Relaxed crystal structures

Al32H (P-43m), no spin, relaxed in r2SCAN:
{"group": "P-43m", "cell": {"a": 8.006}, "sites": [["H", "1a", 0, 0, 0], ["Al", "4e", 0.133, 0.133, 0.133], ["Al", "4e", 0.6254, 0.6254, 0.6254], ["Al", "12i", 0.1245, 0.1245, 0.6257], ["Al", "12i", 0.3767, 0.3767, 0.1259]]}
